Relaxed point defects in Sb2Ge6HgCdIn6O28 (P1)

Each is one defect in a periodic cell, named by the atoms that it adds and removes. Nearby atoms may have rearranged, and its site needn't be the most stable one. Unless it was free, the lattice is the bulk crystal's, which may come from another functional.

One O vacancy (Cd3Ge18Hg3In18O83Sb6, charge +2), loosely relaxed in r2SCAN:
131
Lattice="3.5265 -2.0785 11.3128 -10.4789 6.0874 -0.0818 -10.5538 -6.1824 -0.0667" pbc="T T T"
Hg -12.295 -3.134 -0.062
Ge -17.535 -0.085 -0.122
Sb -14.034 -0.079 -0.078
Hg -8.75 3.021 -0.05
Sb -8.774 -3.101 -0.039
Hg -5.282 -3.089 -0.012
Sb -7.017 -0.019 -0.043
Sb -5.253 3.033 -0.037
O -10.82 4.23 0.335
O -17.19 -1.862 0.37
O -14.357 -1.94 0.403
O -8.817 0.553 0.449
O -7.336 -1.884 0.455
O -10.153 -1.812 0.454
O -3.161 -1.788 0.452
O -15.829 0.486 0.452
O -1.808 0.573 0.486
O -17.995 0.053 1.695
O -10.91 0.203 1.741
O -10.238 -5.919 1.813
O -13.68 0.201 1.823
O -3.922 0.18 1.776
O -12.322 2.597 1.782
O -8.85 -3.545 1.864
O -6.684 0.256 1.855
O -5.325 2.617 1.866
O -12.161 -3.162 2.16
O -5.16 -3.141 2.207
O -8.643 2.988 2.166
In -17.582 -2.044 2.745
Cd -10.504 4.025 2.717
Ge -8.789 -5.184 2.832
In -12.248 -5.127 2.839
Cd -14.021 -2.156 2.807
In -10.574 -1.971 2.777
In -3.573 -1.949 2.813
In -15.701 0.99 2.822
Ge -12.23 0.982 2.795
Cd -7.005 -2.107 2.857
In -8.676 1.028 2.876
Ge -5.229 0.992 2.854
O -15.865 -1.027 3.464
O -8.854 -0.988 3.509
O -1.817 -0.982 3.551
O -19.315 -0.77 3.727
O -7.321 -4.473 3.792
O -10.183 -4.435 3.803
O -12.138 -0.638 3.777
O -5.2 -0.643 3.798
O -13.612 1.76 3.76
O -10.797 1.834 3.764
O -6.628 1.767 3.819
O -3.783 1.755 3.793
O -10.822 -2.356 5.15
O -8.764 1.468 5.138
O -7.377 3.832 5.128
O -12.3 -4.81 5.173
O -5.213 -4.739 5.209
O -13.693 -2.295 5.18
O -6.709 -2.292 5.228
O -3.834 -2.243 5.202
In -15.612 -1.107 5.538
Ge -8.605 -7.069 5.625
Ge -10.541 -4.21 5.586
Ge -14.05 -4.144 5.551
Ge -6.964 -4.13 5.593
Ge -3.474 -4.09 5.626
In -8.735 -1.292 5.573
Ge -12.241 -1.144 5.564
Ge -5.292 -1.051 5.609
In -1.985 -0.948 5.639
Ge -10.531 1.756 5.59
Ge -7 2.008 5.602
O -12.123 2.732 5.904
O -10.245 -6.179 5.97
O -5.242 2.683 6.037
O -7.237 -5.982 6.111
O -8.756 -3.617 6.064
O -10.777 0.029 6.081
O -13.588 0.143 6.054
O -6.715 0.138 6.057
O -3.872 0.192 6.11
O -10.172 2.249 7.337
O -10.861 -4.068 7.401
O -13.731 -3.948 7.407
O -6.637 -3.945 7.444
O -3.756 -3.844 7.435
O -12.208 -1.54 7.405
O 1.729 -1.462 7.433
O -7.314 2.191 7.418
O -5.263 -1.452 7.453
O -8.736 -1.167 7.703
O -15.705 -1.129 7.664
O -1.771 -1.053 7.754
Ge -12.262 -3.186 8.326
In -10.489 -0.113 8.319
In -6.942 -0.142 8.333
Ge -8.74 2.999 8.303
In -5.266 2.989 8.341
In -6.923 -6.073 8.352
In -8.74 -3.2 8.391
Ge -5.229 -3.103 8.375
In -1.752 -3.118 8.387
In -13.888 -0.214 8.353
In 0.08 -0.135 8.389
In -3.504 0.047 8.357
O -12.209 0.931 8.926
O -8.752 -5.23 8.957
O -5.269 0.975 8.997
O -8.788 1.328 9.248
O -12.295 -4.81 9.287
O -5.184 -4.773 9.328
O -10.807 -2.433 9.301
O -7.32 3.812 9.279
O -6.622 -2.368 9.398
O -13.564 -2.314 9.363
O -3.837 -2.325 9.358
O 0.391 -2.28 9.408
O -6.679 -6.386 10.643
O -15.718 -2.714 10.572
O -10.178 -0.312 10.615
O -7.366 -0.346 10.634
O -8.703 -2.717 10.704
O -1.698 -2.667 10.704
O -14.339 -0.371 10.677
O -3.155 -0.255 10.666
O -0.337 -0.307 10.716
Sb -7.037 -8.245 11.214
Ge -6.989 -2.113 11.23
Sb -8.745 0.928 11.184
Ge 0.01 -2.084 11.262

One O vacancy (Cd3Ge18Hg3In18O83Sb6), loosely relaxed in r2SCAN:
131
Lattice="3.5265 -2.0785 11.3128 -10.4789 6.0874 -0.0818 -10.5538 -6.1824 -0.0667" pbc="T T T"
Hg -12.285 -3.128 -0.078
Hg -8.75 3.009 -0.058
O -17.195 -1.867 0.356
O -14.351 -1.928 0.384
O -7.343 -1.898 0.423
O -10.167 -1.829 0.402
O -15.838 0.45 0.409
O -8.815 0.534 0.445
O -10.811 4.217 0.401
O -3.118 -1.762 0.471
O -1.805 0.584 0.491
Hg -5.246 -3.133 0.858
O -17.973 0.092 1.664
O -10.955 0.138 1.705
O -10.235 -5.899 1.825
O -8.865 -3.533 1.83
O -13.701 0.216 1.795
O -6.684 0.243 1.844
O -3.913 0.195 1.771
O -12.331 2.587 1.799
O -5.33 2.615 1.847
O -12.163 -3.172 2.142
O -8.618 2.976 2.162
In -17.594 -2.008 2.728
Ge -8.772 -5.161 2.815
Cd -14.011 -2.16 2.817
In -10.581 -1.988 2.783
In -3.541 -1.954 2.841
In -15.699 0.968 2.834
Ge -12.239 0.957 2.782
Ge -5.224 0.985 2.831
Cd -10.46 3.999 2.834
In -12.241 -5.126 2.854
Cd -7.009 -2.111 2.891
In -8.681 1.028 2.882
O -15.857 -1.043 3.438
O -8.856 -0.994 3.479
O -1.824 -0.964 3.54
O -7.285 -4.369 3.723
O -19.21 -0.696 3.694
O -12.22 -0.666 3.74
O -10.803 1.721 3.726
O -13.678 1.766 3.715
O -10.144 -4.387 3.793
O -5.202 -0.697 3.755
O -6.614 1.722 3.815
O -3.789 1.742 3.781
O -12.263 -4.775 5.134
O -10.836 -2.307 5.126
O -7.29 3.829 5.136
O -5.257 -4.738 5.18
O -13.706 -2.315 5.185
O -6.694 -2.279 5.231
O -3.829 -2.286 5.165
O -8.729 1.366 5.16
O -10.157 3.839 5.202
Ge -14.015 -4.177 5.536
In -15.724 -1.183 5.529
Ge -19.257 -1.139 5.504
Ge -10.517 -4.166 5.579
Ge -7.005 -4.136 5.585
Ge -12.258 -1.099 5.557
In -8.779 -1.134 5.575
Ge -5.244 -1.079 5.604
In -1.713 -1.145 5.631
Ge -13.987 1.955 5.551
Ge -10.479 1.975 5.557
Ge -6.975 1.984 5.599
O -7.329 -5.997 6.038
O -8.758 -3.527 6.027
O -13.669 0.112 6.006
O -10.815 0.12 6.033
O -12.236 2.591 5.981
O -10.19 -6.014 6.066
O -6.647 0.131 6.069
O -3.796 0.14 6.055
O -5.219 2.62 6.061
O -13.695 -3.996 7.389
O -10.85 -3.94 7.387
O -6.688 -3.944 7.438
O -3.846 -3.919 7.435
O -12.254 -1.5 7.396
O -5.222 -1.47 7.446
O -10.168 2.186 7.407
O -7.318 2.181 7.408
O 1.807 -1.436 7.495
O -15.738 -1.137 7.662
O -8.762 -1.105 7.708
O -1.736 -1.107 7.762
In -7.016 -6.113 8.258
Ge -12.273 -3.153 8.309
In -8.808 -3.168 8.327
In -6.937 -0.141 8.335
In -10.528 0.012 8.287
In -3.484 0.017 8.276
Ge -8.731 2.992 8.325
In -1.781 -3.171 8.448
Ge -5.255 -3.125 8.363
In -13.915 -0.163 8.354
In 0.084 -0.131 8.394
In -5.246 2.981 8.354
O -8.783 -5.19 8.96
O -12.255 0.928 8.995
O -5.241 0.956 8.979
O -12.244 -4.806 9.265
O -5.242 -4.784 9.313
O -13.63 -2.359 9.327
O -10.843 -2.38 9.292
O -3.825 -2.37 9.348
O -8.731 1.329 9.279
O -7.297 3.731 9.315
O -6.604 -2.318 9.377
O 0.409 -2.274 9.429
O -6.685 -6.418 10.614
O -15.724 -2.739 10.603
O -8.711 -2.695 10.646
O -3.144 -0.266 10.633
O -1.687 -2.69 10.747
O -14.333 -0.373 10.667
O -10.217 -0.261 10.666
O -7.356 -0.347 10.666
O -0.336 -0.306 10.721
Sb -5.253 -5.198 11.236
Ge -14.017 -2.159 11.161
Sb -10.509 -2.133 11.201
Ge -6.993 -2.127 11.209
Sb -8.741 0.927 11.202
Sb -3.482 -2.115 11.255
Ge 0.012 -2.082 11.264
Sb 3.513 -2.08 11.304
Sb -1.723 0.964 11.255

One O vacancy (Cd3Ge18Hg3In18O83Sb6, charge +1, atomic moments summing to 0.7 μB), loosely relaxed in r2SCAN:
131
Lattice="3.5265 -2.0785 11.3128 -10.4789 6.0874 -0.0818 -10.5538 -6.1824 -0.0667" pbc="T T T"
Hg -12.292 -3.134 -0.073
Hg -8.751 3.014 -0.057
Hg -5.276 -3.109 0.215
O -14.366 -1.919 0.398
O -17.167 -1.845 0.366
O -10.159 -1.824 0.408
O -15.834 0.547 0.448
O -8.818 0.522 0.449
O -10.83 4.22 0.413
O -7.314 -1.918 0.476
O -3.202 -1.821 0.509
O -1.814 0.544 0.503
O -17.965 0.094 1.664
O -10.956 0.14 1.707
O -10.228 -5.903 1.821
O -8.871 -3.54 1.832
O -13.704 0.219 1.8
O -6.688 0.247 1.844
O -3.93 0.178 1.766
O -12.336 2.584 1.803
O -5.329 2.608 1.844
O -12.156 -3.173 2.135
O -8.617 2.969 2.151
In -17.586 -2.038 2.739
Ge -8.768 -5.17 2.81
Cd -14.009 -2.18 2.824
In -10.587 -1.972 2.78
In -15.704 0.938 2.836
Ge -12.241 0.957 2.782
Ge -5.225 0.983 2.829
Cd -10.448 4.005 2.841
In -12.211 -5.119 2.869
Cd -6.997 -2.12 2.871
In -3.521 -1.948 2.85
In -8.693 1.021 2.881
O -15.856 -1.065 3.439
O -8.849 -1.001 3.474
O -1.809 -0.956 3.539
O -7.259 -4.361 3.699
O -19.197 -0.701 3.695
O -12.231 -0.662 3.74
O -5.206 -0.726 3.735
O -10.812 1.726 3.726
O -13.704 1.782 3.695
O -10.141 -4.408 3.799
O -6.607 1.73 3.816
O -3.783 1.726 3.781
O -10.839 -2.311 5.116
O -12.26 -4.781 5.151
O -5.256 -4.751 5.184
O -13.709 -2.319 5.191
O -6.684 -2.289 5.228
O -3.822 -2.283 5.173
O -8.731 1.368 5.152
O -10.158 3.841 5.207
O -7.291 3.824 5.153
Ge -14.017 -4.18 5.54
In -15.749 -1.221 5.526
Ge -10.512 -4.163 5.584
Ge -6.996 -4.138 5.584
Ge -3.515 -4.129 5.628
Ge -12.258 -1.103 5.553
In -8.764 -1.147 5.565
Ge -5.241 -1.09 5.605
In -1.696 -1.114 5.626
Ge -10.48 1.975 5.553
Ge -6.978 1.973 5.603
Ge -8.705 5.043 5.575
O -7.335 -5.997 6.034
O -8.75 -3.527 6.015
O -13.663 0.115 6.001
O -10.811 0.116 6.026
O -12.24 2.585 5.977
O -10.19 -6.013 6.078
O -6.648 0.119 6.057
O -3.802 0.14 6.053
O -5.222 2.611 6.071
O -13.697 -3.991 7.397
O -6.685 -3.956 7.441
O -10.836 -3.918 7.393
O -3.843 -3.927 7.44
O -12.254 -1.493 7.4
O -10.178 2.182 7.411
O -7.332 2.154 7.413
O -5.214 -1.473 7.452
O 1.799 -1.44 7.504
O -15.749 -1.145 7.658
O -8.755 -1.111 7.703
O -1.737 -1.099 7.759
In -7.026 -6.119 8.256
Ge -12.272 -3.151 8.316
In -8.8 -3.171 8.33
In -13.932 -0.163 8.307
In -6.933 -0.146 8.332
In -10.515 0.004 8.253
In -3.486 0.025 8.274
Ge -8.733 2.987 8.331
In -1.792 -3.163 8.4
Ge -5.26 -3.128 8.368
In 0.084 -0.13 8.404
In -5.251 2.975 8.362
O -8.784 -5.19 8.973
O -12.256 0.925 9.001
O -5.243 0.952 8.99
O -12.235 -4.811 9.263
O -5.234 -4.78 9.325
O -13.616 -2.351 9.344
O -10.857 -2.375 9.31
O -8.749 1.336 9.295
O -7.291 3.722 9.313
O -3.829 -2.392 9.362
O -6.613 -2.319 9.374
O 0.409 -2.293 9.445
O -6.695 -6.421 10.616
O -15.723 -2.745 10.61
O -14.347 -0.373 10.646
O -10.19 -0.28 10.638
O -3.147 -0.264 10.633
O -8.712 -2.702 10.654
O -1.695 -2.687 10.726
O -7.353 -0.346 10.669
O -0.332 -0.31 10.728
Sb -5.265 -5.201 11.243
Ge -14.022 -2.155 11.169
Sb -10.506 -2.14 11.212
Ge -6.996 -2.127 11.207
Sb -8.737 0.923 11.212
Sb -3.489 -2.11 11.261
Ge 0.005 -2.086 11.271
Sb 3.511 -2.085 11.303
Sb -1.722 0.961 11.255

One O vacancy (Cd3Ge18Hg3In18O83Sb6, charge +2), relaxed in HSE06:
131
Lattice="3.5265 -2.0785 11.3128 -10.4789 6.0874 -0.0818 -10.5538 -6.1824 -0.0667" pbc="T T T"
Hg -12.315 -3.162 -0.071
Sb -14.036 -0.075 -0.082
Hg -8.759 3.019 -0.051
Sb -8.763 -3.101 -0.021
Hg -5.284 -3.106 -0.005
Sb -7.029 -0.01 -0.034
Sb -5.246 3.038 -0.04
O -10.825 4.24 0.321
O -17.184 -1.861 0.359
O -14.351 -1.939 0.387
O -7.33 -1.877 0.447
O -10.148 -1.82 0.447
O -3.167 -1.794 0.431
O -15.831 0.488 0.445
O -8.824 0.542 0.461
O -1.817 0.568 0.451
O -18.02 0.03 1.683
O -10.949 0.164 1.732
O -10.236 -5.904 1.781
O -13.682 0.232 1.802
O -3.947 0.163 1.757
O -12.323 2.602 1.79
O -8.821 -3.539 1.877
O -6.689 0.274 1.859
O -5.304 2.619 1.858
O -12.138 -3.166 2.15
O -5.152 -3.131 2.216
O -8.625 3 2.157
In -17.574 -2.006 2.732
In -10.596 -1.884 2.728
Cd -10.514 4 2.718
Ge -8.784 -5.197 2.828
Cd -14.011 -2.176 2.809
In -3.596 -1.876 2.784
Ge -12.237 0.978 2.797
In -12.165 -5.11 2.878
Cd -7.02 -2.117 2.863
In -15.635 1.005 2.854
Ge -5.221 1.005 2.852
In -8.623 1.069 2.926
O -15.835 -1.012 3.435
O -8.865 -0.95 3.538
O -1.82 -0.968 3.545
O -19.319 -0.822 3.738
O -10.174 -4.487 3.81
O -7.317 -4.527 3.817
O -12.176 -0.662 3.765
O -5.21 -0.625 3.804
O -13.618 1.717 3.787
O -3.773 1.748 3.799
O -10.817 1.793 3.759
O -6.618 1.785 3.827
O -10.85 -2.402 5.124
O -8.778 1.764 5.094
O -12.302 -4.832 5.189
O -5.213 -4.763 5.248
O -13.717 -2.291 5.206
O -6.717 -2.303 5.208
O -3.846 -2.249 5.184
O -7.177 3.936 5.172
In -15.656 -1.138 5.525
Ge -8.581 -7.075 5.625
Ge -14.045 -4.154 5.56
Ge -10.531 -4.242 5.595
Ge -6.961 -4.138 5.607
Ge -3.469 -4.095 5.645
In -8.79 -1.407 5.585
Ge -12.239 -1.159 5.553
Ge -5.326 -1.039 5.608
In -2.063 -0.962 5.627
Ge -10.531 1.745 5.588
Ge -6.978 2.043 5.609
O -12.089 2.734 5.918
O -10.182 -6.106 5.99
O -10.713 -0.01 5.999
O -6.762 0.153 6.038
O -8.752 -3.597 6.07
O -13.55 0.155 6.088
O -3.884 0.184 6.119
O -5.224 2.625 6.085
O -7.282 -5.964 6.203
O 1.507 -1.654 7.273
O -10.86 -4.066 7.41
O -13.709 -3.951 7.409
O -3.742 -3.778 7.438
O -12.162 -1.545 7.393
O -5.307 -1.439 7.438
O -10.186 2.043 7.408
O -7.317 2.206 7.417
O -6.62 -3.918 7.452
O -8.748 -1.171 7.713
O -15.691 -1.128 7.663
O -1.773 -1.049 7.737
Ge -12.25 -3.193 8.329
In -6.941 -0.166 8.331
In 0.112 -0.168 8.319
In -10.467 -0.043 8.29
Ge -8.769 2.956 8.297
In -5.344 2.981 8.33
In -6.818 -5.954 8.396
In -8.776 -3.2 8.426
Ge -5.222 -3.066 8.378
In -1.773 -3.122 8.394
In -13.832 -0.307 8.35
In -3.471 0.095 8.371
O -8.736 -5.26 8.933
O -12.236 0.918 8.945
O -5.272 0.967 8.995
O -7.366 3.865 9.247
O -12.321 -4.81 9.297
O -10.803 -2.461 9.318
O -8.718 1.327 9.283
O -5.179 -4.736 9.356
O -13.534 -2.296 9.365
O -6.624 -2.349 9.4
O -3.854 -2.269 9.367
O 0.359 -2.311 9.383
O -15.733 -2.709 10.534
O -10.169 -0.312 10.601
O -6.667 -6.377 10.653
O -8.707 -2.728 10.703
O -1.719 -2.664 10.704
O -14.353 -0.376 10.684
O -7.365 -0.35 10.673
O -0.348 -0.312 10.697
O -3.158 -0.245 10.705
Sb -7.049 -8.241 11.186
Ge -14.01 -2.167 11.184
Ge -6.993 -2.115 11.23
Ge -0.001 -2.087 11.243
Sb -8.743 0.92 11.2

One O vacancy (Cd3Ge18Hg3In18O83Sb6, charge +1, atomic moments summing to 0.8 μB), relaxed in HSE06:
131
Lattice="3.5265 -2.0785 11.3128 -10.4789 6.0874 -0.0818 -10.5538 -6.1824 -0.0667" pbc="T T T"
Hg -12.315 -3.161 -0.077
Sb -14.038 -0.073 -0.084
Hg -8.758 3.022 -0.052
Sb -8.764 -3.098 -0.02
Hg -5.285 -3.102 -0.007
Sb -7.028 -0.01 -0.033
Sb -5.246 3.037 -0.038
O -10.825 4.239 0.333
O -17.183 -1.86 0.365
O -14.352 -1.936 0.387
O -10.151 -1.818 0.446
O -3.166 -1.793 0.437
O -15.831 0.488 0.447
O -7.334 -1.874 0.456
O -8.823 0.543 0.466
O -1.815 0.567 0.457
O -18.015 0.039 1.687
O -10.951 0.164 1.732
O -10.231 -5.904 1.783
O -13.682 0.226 1.803
O -3.947 0.165 1.76
O -12.324 2.6 1.793
O -8.826 -3.534 1.881
O -6.69 0.28 1.86
O -5.3 2.623 1.861
O -12.141 -3.164 2.152
O -5.154 -3.131 2.22
O -8.626 3 2.161
In -17.572 -2.013 2.737
In -10.595 -1.889 2.727
Cd -10.512 3.998 2.73
Ge -8.786 -5.194 2.829
Cd -14.012 -2.175 2.808
In -3.595 -1.88 2.786
In -15.642 1.004 2.849
Ge -12.241 0.975 2.796
In -12.17 -5.114 2.866
Cd -7.021 -2.119 2.865
Ge -5.221 1.005 2.851
In -8.625 1.067 2.921
O -15.836 -1.011 3.437
O -1.821 -0.967 3.539
O -8.867 -0.95 3.535
O -19.316 -0.818 3.737
O -10.178 -4.483 3.807
O -7.322 -4.52 3.817
O -12.177 -0.664 3.765
O -5.213 -0.625 3.803
O -13.622 1.715 3.784
O -3.774 1.745 3.798
O -10.817 1.787 3.757
O -6.615 1.79 3.826
O -10.85 -2.4 5.123
O -8.776 1.756 5.09
O -12.302 -4.83 5.187
O -5.216 -4.758 5.243
O -13.715 -2.297 5.199
O -6.711 -2.303 5.205
O -3.838 -2.247 5.183
O -7.183 3.933 5.17
In -15.649 -1.135 5.528
Ge -8.582 -7.075 5.623
Ge -14.044 -4.156 5.557
Ge -10.532 -4.241 5.593
Ge -6.962 -4.135 5.605
Ge -3.47 -4.096 5.643
In -8.789 -1.405 5.583
Ge -12.241 -1.161 5.552
Ge -5.321 -1.038 5.606
In -2.05 -0.959 5.625
Ge -10.53 1.742 5.585
Ge -6.978 2.041 5.607
O -12.098 2.708 5.925
O -10.178 -6.097 5.988
O -10.712 -0.013 5.995
O -6.761 0.153 6.033
O -8.752 -3.593 6.065
O -13.56 0.147 6.079
O -3.885 0.186 6.114
O -5.223 2.625 6.081
O -7.28 -5.963 6.195
O 1.507 -1.65 7.275
O -10.861 -4.062 7.41
O -13.709 -3.952 7.407
O -3.75 -3.785 7.436
O -12.167 -1.547 7.389
O -5.302 -1.441 7.434
O -10.18 2.041 7.405
O -7.316 2.206 7.414
O -6.624 -3.915 7.451
O -8.744 -1.172 7.713
O -15.692 -1.13 7.664
O -1.772 -1.051 7.735
Ge -12.251 -3.191 8.329
In -6.939 -0.17 8.331
In 0.111 -0.17 8.321
In -10.463 -0.043 8.29
Ge -8.767 2.955 8.301
In -5.345 2.982 8.328
In -6.819 -5.953 8.392
In -8.78 -3.202 8.422
Ge -5.222 -3.066 8.378
In -1.77 -3.124 8.389
In -13.835 -0.303 8.35
In -3.472 0.092 8.37
O -8.736 -5.262 8.927
O -12.234 0.917 8.937
O -5.273 0.968 8.989
O -7.365 3.859 9.25
O -12.323 -4.807 9.299
O -10.807 -2.454 9.316
O -8.715 1.327 9.285
O -5.182 -4.733 9.358
O -13.534 -2.294 9.366
O -6.619 -2.341 9.4
O -3.855 -2.27 9.368
O 0.36 -2.316 9.387
O -15.73 -2.713 10.542
O -10.168 -0.31 10.61
O -6.666 -6.378 10.66
O -8.707 -2.723 10.702
O -1.719 -2.667 10.71
O -14.353 -0.374 10.689
O -7.363 -0.348 10.68
O -0.348 -0.313 10.703
O -3.159 -0.245 10.709
Sb -7.048 -8.243 11.189
Ge -14.009 -2.166 11.187
Ge -6.99 -2.114 11.23
Ge -0.001 -2.088 11.246
Sb -8.742 0.923 11.202
